Relaxed structures from a DFT study of Be on Co's site in CoSi (P213)

They can include metastable forms and reference structures, such as a clean host or a free molecule. Learned potentials proposed many of the starting structures, and made any amorphous part.

A periodic cell (BeCo63Si64), relaxed in PBEsol:
128
Lattice="0 8.7707 8.7707 8.7707 0 8.7707 8.7707 8.7707 0" pbc="T T T"
Co 5.022 5.03 0.64
Be 0.65 0.652 0.651
Co 3.75 2.849 1.547
Co 8.156 7.286 1.521
Co 10.305 8.201 2.736
Co 1.545 3.753 2.847
Co 5.936 3.751 2.833
Co 5.919 8.121 2.842
Si 5.068 5.893 2.88
Si 9.461 10.314 2.962
Si 3.7 3.703 3.702
Co 2.832 5.939 3.75
Co 7.222 5.951 3.731
Si 8.078 8.097 3.693
Co 2.846 1.549 3.752
Co 7.21 10.324 3.751
Co 5.027 0.641 5.024
Co 0.638 5.025 5.029
Co 5.026 5.03 5.028
Co 9.408 5.034 5.02
Co 5.018 9.411 5.032
Co 9.414 9.399 5.036
Si 5.89 2.882 5.069
Si 5.883 7.264 5.075
Si 10.273 7.266 5.072
Si 10.284 11.654 5.088
Co 3.748 2.835 5.938
Co 8.118 2.843 5.921
Si 2.879 5.071 5.892
Si 7.261 5.077 5.885
Co 3.729 7.225 5.95
Co 8.125 7.22 5.931
Co 12.513 7.218 5.934
Si 7.26 9.455 5.895
Si 11.656 9.456 5.898
Co 8.129 11.601 5.938
Co 5.948 3.732 7.224
Co 10.321 3.753 7.211
Co 5.93 8.128 7.218
Co 10.319 8.13 7.218
Co 14.707 8.14 7.213
Co 5.932 12.516 7.217
Co 10.321 12.513 7.223
Si 5.074 5.887 7.263
Si 9.452 5.897 7.261
Co 1.519 8.159 7.285
Si 5.071 10.276 7.264
Si 9.455 10.276 7.271
Si 13.85 10.281 7.264
Si 9.45 14.65 7.265
Si 8.094 3.694 8.08
Co 2.84 5.922 8.12
Co 7.217 5.933 8.127
Co 11.597 5.94 8.131
Si 3.692 8.081 8.096
Si 8.08 8.083 8.082
Si 12.463 8.084 8.08
Co 7.216 10.323 8.129
Co 11.605 10.324 8.131
Si 8.078 12.467 8.082
Si 12.473 12.464 8.083
Co 7.211 14.711 8.138
Co 7.284 1.522 8.157
Co 2.735 10.308 8.199
Co 5.03 5.021 9.409
Co 9.396 5.037 9.416
Co 5.034 9.417 9.398
Co 9.41 9.413 9.411
Co 13.791 9.418 9.402
Si 14.669 11.644 9.449
Co 9.401 13.794 9.417
Si 10.286 15.971 9.444
Si 10.311 2.964 9.462
Si 5.894 7.263 9.454
Si 10.273 7.272 9.457
Si 14.647 7.267 9.452
Si 10.275 11.648 9.459
Si 5.897 11.66 9.455
Co 8.197 2.738 10.307
Si 7.262 5.074 10.274
Si 11.651 5.089 10.285
Co 3.749 7.213 10.323
Co 8.127 7.22 10.321
Co 12.509 7.225 10.323
Si 15.968 9.445 10.288
Si 2.96 9.464 10.312
Si 7.269 9.459 10.275
Si 11.645 9.46 10.277
Co 8.129 11.608 10.322
Co 12.519 11.604 10.322
Si 11.656 13.835 10.276
Si 7.262 13.853 10.279
Co 5.936 8.132 11.599
Co 10.321 8.132 11.607
Si 9.457 10.279 11.647
Co 10.321 12.522 11.602
Co 14.723 12.508 11.589
Si 9.447 14.672 11.643
Si 13.844 14.658 11.648
Si 9.453 5.9 11.658
Si 5.086 10.287 11.652
Si 13.832 10.277 11.657
Co 7.215 5.935 12.514
Si 8.081 8.082 12.465
Si 12.461 8.085 12.475
Co 7.221 10.324 12.511
Co 11.601 10.324 12.521
Si 8.081 12.476 12.462
Si 12.466 12.469 12.468
Si 16.848 12.472 12.468
Co 11.587 14.726 12.507
Si 12.466 16.852 12.47
Co 9.415 9.404 13.793
Si 14.655 11.649 13.845
Si 10.274 11.659 13.833
Co 13.789 13.792 13.791
Si 14.659 16.034 13.839
Si 10.278 7.265 13.852
Si 7.264 9.453 14.649
Co 8.137 7.215 14.709
Si 11.641 9.45 14.67
Co 12.505 11.59 14.725
Si 11.646 13.847 14.657
Si 16.031 13.841 14.66
Si 9.442 10.29 15.969
Si 13.837 14.662 16.032
Si 16.841 16.845 16.843
Si 12.469 12.47 16.85
